Relaxed structures from a DFT study of the threading screw (c-type) dislocation in ZnO (P63mc)

They can include metastable forms and reference structures, such as a clean host or a free molecule. Learned potentials proposed many of the starting structures, and made any amorphous part.

A clean dipole's atoms and cell (336 O and 336 Zn atoms), relaxed in r2SCAN:
672
Lattice="17.7565 -19.5525 2.6053 20.9719 19.5525 -2.606 0 0 10.4225" pbc="T T T"
O 17.228 10.682 -1.362
O 23.661 10.729 -1.354
O 15.633 13.485 -1.385
O 20.44 10.709 -1.279
O 25.286 13.545 -1.337
O 18.825 13.522 -1.207
O 22.053 13.533 -1.194
Zn 13.946 8.827 -0.954
Zn 26.93 8.839 -0.972
O 20.438 16.336 -0.973
O 23.681 16.34 -1.013
Zn 25.289 6.076 -0.758
Zn 15.575 11.603 -0.822
Zn 25.316 11.647 -0.8
Zn 15.549 6.03 -0.714
Zn 17.186 8.819 -0.728
Zn 20.438 8.841 -0.653
Zn 23.679 8.86 -0.735
Zn 18.809 11.629 -0.657
Zn 18.814 6.049 -0.568
Zn 22.066 6.052 -0.582
Zn 22.059 11.639 -0.649
Zn 17.182 14.429 -0.594
Zn 23.693 14.42 -0.557
Zn 20.433 14.422 -0.499
Zn 17.189 3.279 -0.39
Zn 23.694 3.259 -0.434
Zn 20.44 3.274 -0.349
Zn 18.802 17.207 -0.283
Zn 22.065 17.201 -0.265
O 4.358 3.277 -0.217
Zn 18.812 0.501 -0.061
Zn 22.016 0.497 -0.063
O 33.268 3.261 -0.061
O 7.557 3.394 0.048
Zn 23.675 -2.297 0.322
Zn 2.716 2.297 0.256
Zn 34.953 2.3 0.322
Zn 13.935 -2.271 0.369
Zn 5.965 2.274 0.369
O 31.651 6.021 0.395
O 28.661 -3.212 0.547
O 29.968 3.215 0.547
O 9.229 6.069 0.48
Zn 26.928 -2.247 0.569
Zn 31.701 2.249 0.569
O 30.074 8.847 0.659
O 10.807 8.866 0.681
Zn 12.396 -5.173 0.845
Zn 25.29 -5.058 0.768
O 9.005 -3.229 0.752
Zn 10.793 -2.351 0.759
Zn 9.107 2.354 0.76
O 10.895 3.232 0.752
Zn 33.339 5.06 0.768
Zn 7.504 5.177 0.845
O 7.493 -6.033 0.943
O 30.164 -6.046 0.856
O 12.407 6.036 0.943
O 28.464 6.049 0.856
O 14.003 8.846 1.026
O 26.867 8.867 1.009
Zn 10.769 -7.923 1.124
Zn 26.894 -7.866 1.082
Zn 9.132 7.925 1.124
Zn 28.491 -5.053 1.219
Zn 30.138 5.056 1.219
O 25.239 6.07 1.22
O 23.644 8.872 1.244
O 15.617 11.641 1.157
O 25.268 11.687 1.181
Zn 9.184 -5.087 1.348
O 31.788 -3.286 1.268
O 26.841 3.289 1.268
Zn 10.716 5.089 1.348
O 15.586 6.01 1.269
O 17.211 8.826 1.252
O 20.433 8.846 1.327
O 18.823 11.659 1.323
O 22.041 11.669 1.329
O 5.951 -3.172 1.398
O 13.95 3.174 1.398
O 18.819 6.023 1.412
O 22.048 6.033 1.399
O 17.217 14.482 1.389
O 23.66 14.471 1.422
Zn 7.568 -7.913 1.507
Zn 30.095 -7.912 1.467
O 30.545 -0.546 1.474
O 28.081 0.549 1.474
O 23.674 3.211 1.55
Zn 12.332 7.915 1.507
Zn 28.534 7.915 1.467
O 20.434 14.468 1.48
O 34.955 -3.209 1.55
O 17.191 3.216 1.593
O 20.435 3.219 1.633
Zn 13.943 10.717 1.634
Zn 31.712 -5.18 1.733
Zn 30.076 -2.369 1.72
Zn 28.553 2.372 1.72
Zn 26.917 5.184 1.733
Zn 26.926 10.728 1.651
O 18.826 17.27 1.699
O 22.053 17.26 1.716
Zn 5.979 -5.108 1.817
Zn 13.921 5.11 1.817
Zn 15.557 7.908 1.805
Zn 25.298 7.952 1.784
Zn 15.584 13.48 1.848
Zn 7.637 -2.324 1.947
O 1.095 -0.424 1.919
O 4.306 -0.418 1.905
O 33.443 -0.38 1.85
O 36.614 -0.417 1.914
O 7.559 -0.332 1.913
O 12.341 0.335 1.913
O 15.593 0.421 1.905
O 18.805 0.426 1.918
O 22.014 0.419 1.914
O 25.185 0.383 1.851
Zn 12.263 2.328 1.947
Zn 22.063 7.925 1.949
Zn 17.193 10.696 1.871
Zn 23.686 10.736 1.878
Zn 25.323 13.525 1.892
Zn 17.179 5.135 2.049
Zn 23.691 5.126 2.012
Zn 18.813 7.916 1.956
Zn 20.435 10.714 1.953
Zn 18.806 13.503 2.024
Zn 22.059 13.506 2.037
Zn 20.439 5.133 2.106
O 17.174 -2.375 2.24
O 20.436 -2.378 2.228
Zn 33.286 -2.323 2.163
Zn 25.343 2.326 2.162
O 2.726 2.378 2.24
Zn 23.684 16.276 2.216
O 18.853 -16.278 2.312
Zn 4.354 -2.361 2.262
O 23.7 -2.399 2.305
Zn 22.071 2.348 2.323
Zn 15.546 2.364 2.262
Zn 18.808 2.354 2.341
O 34.929 2.402 2.305
Zn 20.433 16.281 2.257
O 15.589 -16.273 2.354
O 13.91 -2.381 2.37
O 5.99 2.383 2.37
O 17.211 -13.51 2.538
O 20.47 -13.496 2.549
O 18.812 -5.15 2.465
O 22.073 -5.154 2.524
O 18.83 -10.719 2.625
O 17.195 -7.94 2.627
O 20.444 -7.922 2.62
O 15.563 -5.158 2.553
O 26.996 -2.422 2.561
Zn 20.411 -0.449 2.649
Zn 26.864 -0.433 2.567
Zn 31.764 0.436 2.567
Zn 38.217 0.452 2.649
O 31.633 2.425 2.561
O 13.935 -13.52 2.682
O 23.694 -13.438 2.721
O 15.574 -10.747 2.699
O 22.073 -10.683 2.704
O 25.331 -5.131 2.747
O 10.688 -2.527 2.737
Zn 23.614 -0.455 2.654
Zn 14.035 -0.43 2.699
Zn 17.204 -0.445 2.651
Zn 2.696 0.448 2.651
Zn 5.864 0.433 2.698
Zn 35.014 0.458 2.654
O 9.211 2.53 2.737
O 33.297 5.134 2.747
O 13.954 -7.979 2.788
O 23.709 -7.911 2.768
O 12.339 -5.229 2.82
O 7.561 5.232 2.82
Zn 17.226 -17.25 2.851
O 12.316 -10.736 2.923
O 25.343 -10.683 2.939
Zn 18.807 -3.237 2.938
Zn 15.572 -3.239 3.011
Zn 22.049 -3.236 2.979
Zn 11.208 -0.704 3.028
Zn 8.691 0.707 3.029
Zn 4.327 3.242 3.011
Zn 18.843 -14.463 3.091
O 10.708 -7.919 3.104
O 26.953 -7.876 3.064
O 9.192 7.922 3.105
Zn 15.602 -14.464 3.151
Zn 22.073 -14.462 3.176
Zn 17.223 -11.67 3.249
Zn 17.208 -6.046 3.175
Zn 20.431 -6.029 3.165
O 28.576 -5.048 3.21
Zn 25.298 -3.196 3.161
Zn 33.331 3.199 3.161
O 30.052 5.051 3.21
Zn 20.449 -11.652 3.253
Zn 15.614 -8.883 3.333
Zn 18.827 -8.85 3.252
Zn 22.051 -8.815 3.326
Zn 14.018 -6.096 3.35
Zn 23.668 -6.014 3.305
O 9.096 -5.062 3.337
Zn 12.415 -3.335 3.286
Zn 7.485 3.338 3.286
O 10.804 5.064 3.337
Zn 13.982 -11.679 3.394
Zn 23.662 -11.598 3.417
O 30.16 -7.879 3.448
O 28.469 7.882 3.448
Zn 25.283 -8.809 3.548
O 7.504 -7.871 3.49
O 12.396 7.873 3.489
Zn 12.374 -8.871 3.563
Zn 26.883 -5.989 3.621
Zn 31.746 5.992 3.621
O 14.005 10.688 3.615
O 26.869 10.709 3.631
Zn 10.763 -11.684 3.688
Zn 10.771 -6.046 3.708
O 31.781 -5.11 3.716
O 30.227 -2.25 3.721
O 28.402 2.253 3.721
O 26.848 5.113 3.716
Zn 9.129 6.049 3.709
O 5.91 -5.037 3.802
Zn 28.457 -3.165 3.756
Zn 30.172 3.168 3.755
O 13.991 5.04 3.802
O 15.604 7.869 3.787
O 25.255 7.914 3.763
O 17.228 10.682 3.85
O 15.633 13.485 3.826
Zn 9.165 -8.848 3.913
Zn 28.484 -8.819 3.891
O 7.503 -2.17 3.948
O 12.397 2.173 3.948
O 18.832 7.887 3.935
O 22.05 7.895 3.929
Zn 30.145 8.822 3.89
Zn 10.735 8.851 3.913
O 20.44 10.709 3.932
O 23.661 10.729 3.857
O 25.286 13.545 3.874
Zn 9.197 -3.201 3.97
Zn 10.703 3.204 3.97
O 17.213 5.084 4.028
O 23.656 5.073 3.995
O 18.825 13.522 4.005
O 22.053 13.533 4.017
Zn 30.069 -6.022 4.087
O 20.438 5.087 4.085
Zn 28.56 6.024 4.087
Zn 7.581 -6.025 4.174
O 4.305 -2.285 4.242
O 33.355 -2.241 4.162
O 25.274 2.243 4.162
O 15.595 2.288 4.241
Zn 12.32 6.027 4.174
Zn 26.93 8.839 4.24
O 20.438 16.336 4.239
O 23.681 16.34 4.198
O 18.82 2.295 4.321
O 22.047 2.285 4.305
Zn 13.946 8.827 4.257
Zn 15.575 11.603 4.39
Zn 25.316 11.647 4.411
Zn 31.739 -3.332 4.501
O 26.769 -0.617 4.546
O 31.861 0.619 4.545
Zn 26.89 3.335 4.501
Zn 15.549 6.03 4.498
Zn 25.289 6.076 4.453
Zn 17.186 8.819 4.484
Zn 23.679 8.86 4.476
Zn 5.995 -3.241 4.618
O 17.207 -0.502 4.627
O 20.412 -0.507 4.625
O 23.6 -0.536 4.628
O 2.693 0.505 4.627
O 35.029 0.538 4.629
O 38.217 0.509 4.625
Zn 13.906 3.244 4.618
Zn 18.814 6.049 4.643
Zn 22.066 6.052 4.629
Zn 20.438 8.841 4.558
Zn 18.81 11.629 4.554
Zn 22.059 11.639 4.562
Zn 17.182 14.429 4.617
O 14.011 -0.497 4.676
O 5.89 0.5 4.676
Zn 20.433 14.422 4.712
Zn 23.693 14.42 4.654
O 17.221 -17.172 4.834
Zn 34.936 -3.256 4.777
Zn 30.548 -0.749 4.837
Zn 28.08 0.752 4.838
Zn 17.189 3.279 4.821
Zn 23.694 3.259 4.777
O 18.804 -3.272 4.918
O 11.028 -0.806 4.876
O 8.874 0.808 4.876
Zn 20.44 3.274 4.862
Zn 18.802 17.207 4.928
Zn 22.065 17.201 4.947
O 15.542 -3.274 4.994
O 22.068 -3.277 4.96
O 4.359 3.277 4.995
O 15.584 -14.396 5.13
O 18.844 -14.399 5.071
O 20.446 -6.04 5.143
Zn 4.289 -0.519 5.133
Zn 7.542 -0.524 5.123
Zn 33.425 -0.473 5.089
Zn 36.613 -0.494 5.148
Zn 12.359 0.527 5.123
Zn 15.611 0.522 5.133
Zn 22.016 0.497 5.148
Zn 25.204 0.475 5.088
O 22.094 -14.392 5.158
O 17.212 -11.628 5.226
O 20.462 -11.61 5.233
O 18.827 -8.831 5.23
O 17.187 -6.054 5.155
O 25.361 -3.258 5.151
Zn 1.088 -0.498 5.151
Zn 18.812 0.501 5.15
O 33.268 3.261 5.151
O 15.584 -8.867 5.31
O 22.083 -8.803 5.304
O 13.963 -6.112 5.326
O 23.721 -6.03 5.287
O 12.342 -3.391 5.259
O 7.558 3.394 5.259
O 13.948 -11.639 5.374
O 23.703 -11.57 5.394
Zn 18.85 -16.313 5.543
O 12.314 -8.866 5.545
O 25.341 -8.814 5.529
Zn 17.183 -2.294 5.466
Zn 20.431 -2.3 5.457
Zn 23.675 -2.297 5.533
Zn 2.716 2.297 5.467
Zn 34.953 2.3 5.533
Zn 15.608 -16.314 5.585
O 26.978 -6.018 5.606
Zn 13.935 -2.271 5.58
Zn 5.965 2.273 5.581
O 31.651 6.021 5.606
O 10.704 -11.673 5.67
O 10.671 -6.066 5.691
Zn 18.814 -5.087 5.697
O 9.229 6.069 5.691
Zn 17.225 -13.521 5.77
Zn 20.449 -13.504 5.78
Zn 15.584 -5.088 5.781
Zn 22.055 -5.086 5.756
O 28.661 -3.212 5.758
Zn 26.928 -2.247 5.78
Zn 31.701 2.249 5.78
O 29.968 3.215 5.758
Zn 13.989 -13.536 5.911
Zn 15.605 -10.735 5.932
Zn 18.83 -10.701 5.857
Zn 22.043 -10.667 5.938
O 9.093 -8.863 5.892
O 28.555 -8.844 5.871
Zn 17.208 -7.898 5.858
Zn 20.433 -7.879 5.854
O 30.074 8.847 5.871
O 10.807 8.866 5.892
Zn 23.638 -13.453 5.956
Zn 13.995 -7.951 6.023
Zn 23.674 -7.871 6
Zn 25.29 -5.058 5.979
O 9.005 -3.229 5.963
Zn 10.793 -2.351 5.971
Zn 9.107 2.354 5.971
O 10.895 3.232 5.963
Zn 33.339 5.06 5.979
O 30.165 -6.046 6.067
Zn 12.396 -5.174 6.056
Zn 7.504 5.176 6.057
O 28.464 6.049 6.067
Zn 12.373 -10.74 6.153
Zn 25.283 -10.679 6.169
O 7.493 -6.033 6.154
O 12.407 6.036 6.154
O 14.003 8.846 6.237
O 26.867 8.867 6.221
Zn 10.769 -7.923 6.335
Zn 26.894 -7.866 6.293
Zn 9.131 7.925 6.335
Zn 28.491 -5.053 6.431
Zn 30.138 5.056 6.43
O 25.239 6.07 6.431
O 15.617 11.641 6.368
O 25.268 11.687 6.392
O 31.789 -3.286 6.479
O 26.841 3.289 6.479
O 15.586 6.01 6.48
O 17.211 8.826 6.463
O 20.433 8.846 6.538
O 23.644 8.872 6.455
O 18.823 11.659 6.535
O 22.041 11.669 6.54
Zn 9.184 -5.087 6.559
O 5.951 -3.171 6.609
O 13.95 3.174 6.609
Zn 10.717 5.089 6.559
O 18.819 6.023 6.623
O 22.048 6.033 6.61
O 17.217 14.482 6.6
O 23.66 14.471 6.634
Zn 7.568 -7.913 6.718
Zn 30.095 -7.912 6.678
O 30.547 -0.547 6.685
O 28.083 0.549 6.685
Zn 12.332 7.915 6.718
Zn 28.534 7.915 6.678
O 20.434 14.468 6.691
O 34.955 -3.208 6.761
O 17.192 3.216 6.804
O 20.435 3.219 6.844
O 23.675 3.211 6.761
Zn 13.943 10.717 6.845
Zn 31.712 -5.181 6.945
Zn 30.076 -2.37 6.931
Zn 28.554 2.372 6.931
Zn 26.917 5.183 6.944
Zn 26.926 10.728 6.862
O 18.826 17.27 6.911
O 22.053 17.26 6.927
Zn 5.979 -5.108 7.029
Zn 13.921 5.11 7.028
Zn 15.557 7.908 7.017
Zn 25.298 7.952 6.995
O 1.095 -0.424 7.13
O 4.307 -0.418 7.116
O 33.443 -0.381 7.062
O 36.614 -0.417 7.125
O 7.559 -0.332 7.124
O 12.341 0.335 7.124
O 15.594 0.421 7.116
O 18.806 0.426 7.129
O 22.015 0.419 7.125
O 25.186 0.383 7.061
Zn 17.194 10.695 7.082
Zn 23.686 10.736 7.089
Zn 15.584 13.479 7.059
Zn 25.323 13.525 7.103
Zn 7.637 -2.325 7.159
Zn 12.264 2.327 7.158
Zn 23.691 5.126 7.223
Zn 18.813 7.916 7.168
Zn 22.063 7.925 7.16
Zn 20.435 10.714 7.164
Zn 18.806 13.503 7.235
Zn 22.059 13.506 7.249
Zn 17.179 5.135 7.26
Zn 20.439 5.133 7.317
O 20.436 -2.378 7.439
Zn 33.286 -2.323 7.374
Zn 25.343 2.326 7.374
Zn 23.684 16.276 7.427
O 18.853 -16.278 7.523
Zn 4.354 -2.361 7.473
O 17.174 -2.375 7.451
O 23.7 -2.399 7.516
Zn 22.071 2.348 7.534
O 2.726 2.378 7.451
Zn 15.546 2.364 7.473
O 34.929 2.402 7.516
Zn 20.433 16.281 7.468
O 15.589 -16.273 7.565
O 13.91 -2.381 7.581
O 5.99 2.383 7.582
Zn 18.808 2.354 7.552
O 17.211 -13.51 7.749
O 18.813 -5.151 7.677
O 22.073 -5.154 7.736
O 20.47 -13.496 7.76
O 18.83 -10.719 7.836
O 17.195 -7.94 7.838
O 20.444 -7.922 7.832
O 15.563 -5.158 7.764
O 26.996 -2.423 7.773
Zn 26.865 -0.434 7.778
Zn 31.764 0.436 7.778
O 31.633 2.425 7.773
O 13.935 -13.52 7.893
O 23.694 -13.438 7.932
O 15.574 -10.747 7.91
O 22.073 -10.683 7.916
O 10.688 -2.527 7.948
Zn 23.615 -0.455 7.865
Zn 14.036 -0.43 7.909
Zn 17.204 -0.445 7.862
Zn 20.411 -0.449 7.861
Zn 2.696 0.448 7.862
Zn 5.865 0.433 7.91
Zn 35.015 0.458 7.865
Zn 38.218 0.452 7.86
O 9.211 2.53 7.948
O 13.954 -7.979 8
O 23.709 -7.911 7.98
O 12.339 -5.229 8.031
O 25.331 -5.131 7.959
O 33.297 5.134 7.959
O 7.561 5.232 8.031
Zn 17.226 -17.25 8.062
O 12.316 -10.736 8.134
Zn 18.807 -3.237 8.149
O 25.343 -10.683 8.15
Zn 15.573 -3.239 8.222
Zn 22.049 -3.236 8.19
Zn 11.21 -0.704 8.24
Zn 8.691 0.707 8.239
Zn 4.327 3.242 8.222
Zn 18.843 -14.463 8.302
O 10.708 -7.919 8.316
O 26.953 -7.876 8.275
O 9.192 7.922 8.316
Zn 15.602 -14.464 8.362
Zn 22.073 -14.462 8.387
Zn 17.208 -6.046 8.386
Zn 20.431 -6.029 8.376
O 28.576 -5.048 8.421
Zn 25.298 -3.196 8.372
Zn 33.331 3.199 8.372
O 30.052 5.05 8.421
Zn 17.223 -11.67 8.46
Zn 20.449 -11.652 8.464
Zn 15.614 -8.883 8.544
Zn 18.827 -8.85 8.463
Zn 22.051 -8.815 8.537
Zn 23.668 -6.014 8.516
O 9.096 -5.061 8.549
Zn 12.415 -3.335 8.497
Zn 7.485 3.338 8.498
O 10.804 5.064 8.549
Zn 13.982 -11.679 8.606
Zn 23.662 -11.599 8.628
Zn 14.018 -6.096 8.561
O 7.504 -7.871 8.701
O 30.16 -7.88 8.659
O 12.396 7.873 8.701
O 28.469 7.882 8.659
Zn 12.374 -8.871 8.774
Zn 25.283 -8.81 8.759
Zn 26.883 -5.989 8.833
Zn 31.746 5.992 8.833
O 14.005 10.688 8.827
O 26.869 10.709 8.842
Zn 10.763 -11.684 8.899
Zn 10.771 -6.047 8.92
O 31.781 -5.111 8.927
O 30.227 -2.25 8.932
O 28.402 2.253 8.932
O 26.848 5.113 8.927
Zn 9.129 6.049 8.92
O 5.909 -5.037 9.013
Zn 28.458 -3.165 8.967
Zn 30.172 3.167 8.967
O 13.991 5.04 9.013
O 15.604 7.869 8.998
O 25.255 7.914 8.974
Zn 9.165 -8.848 9.124
Zn 28.484 -8.819 9.102
O 18.831 7.887 9.146
O 22.05 7.895 9.14
Zn 30.145 8.822 9.102
Zn 10.735 8.851 9.124
Zn 9.197 -3.201 9.181
O 7.503 -2.17 9.16
O 12.397 2.173 9.16
Zn 10.703 3.204 9.181
O 17.213 5.084 9.239
O 23.656 5.073 9.206
Zn 30.069 -6.022 9.299
O 20.438 5.087 9.297
Zn 28.56 6.024 9.298
Zn 7.581 -6.025 9.386
O 33.355 -2.241 9.374
O 25.274 2.243 9.374
Zn 12.32 6.027 9.386
O 4.305 -2.285 9.453
O 15.595 2.288 9.453
O 18.82 2.295 9.533
O 22.047 2.285 9.516
Zn 31.739 -3.333 9.712
Zn 26.89 3.335 9.713
Zn 5.995 -3.241 9.829
O 26.768 -0.617 9.757
O 17.207 -0.502 9.838
O 20.412 -0.507 9.837
O 23.6 -0.536 9.84
O 2.693 0.505 9.839
O 35.029 0.538 9.84
O 38.217 0.509 9.836
O 31.86 0.619 9.757
Zn 13.905 3.244 9.829
O 14.01 -0.497 9.887
O 5.889 0.5 9.887
O 17.221 -17.172 10.045
Zn 34.936 -3.256 9.988
Zn 30.549 -0.75 10.049
Zn 28.081 0.752 10.048
O 18.804 -3.272 10.129
O 11.026 -0.805 10.088
O 8.873 0.809 10.087
O 15.541 -3.274 10.206
O 22.068 -3.277 10.171
O 15.584 -14.396 10.341
O 18.844 -14.399 10.282
Zn 4.289 -0.519 10.344
Zn 7.542 -0.524 10.334
Zn 33.425 -0.473 10.299
Zn 12.358 0.527 10.334
Zn 15.611 0.521 10.344
Zn 25.204 0.475 10.3
O 22.094 -14.392 10.369
O 17.212 -11.628 10.437
O 20.462 -11.61 10.444
O 18.827 -8.831 10.442
O 17.187 -6.054 10.366
O 20.446 -6.04 10.355
O 25.361 -3.258 10.362
Zn 1.088 -0.498 10.362
Zn 36.613 -0.494 10.359
O 15.584 -8.866 10.521
O 22.083 -8.803 10.515
O 13.963 -6.112 10.538
O 23.721 -6.03 10.498
O 12.342 -3.391 10.47
O 13.948 -11.639 10.585
O 23.703 -11.57 10.605
O 25.341 -8.814 10.74
Zn 17.183 -2.294 10.678
Zn 20.43 -2.3 10.668
Zn 15.608 -16.314 10.796
Zn 18.85 -16.313 10.754
O 12.314 -8.866 10.756
O 26.978 -6.018 10.817
O 10.704 -11.673 10.881
O 10.671 -6.066 10.902
Zn 18.814 -5.087 10.908
Zn 17.225 -13.521 10.981
Zn 20.449 -13.504 10.992
Zn 15.584 -5.088 10.992
Zn 22.055 -5.086 10.968
Zn 13.989 -13.535 11.122
Zn 15.605 -10.735 11.143
Zn 18.83 -10.701 11.069
Zn 22.043 -10.667 11.15
O 9.093 -8.863 11.104
O 28.555 -8.844 11.082
Zn 17.208 -7.898 11.07
Zn 20.433 -7.879 11.065
Zn 23.638 -13.453 11.167
Zn 13.995 -7.951 11.234
Zn 23.674 -7.871 11.211
Zn 12.373 -10.74 11.365
Zn 25.283 -10.679 11.38
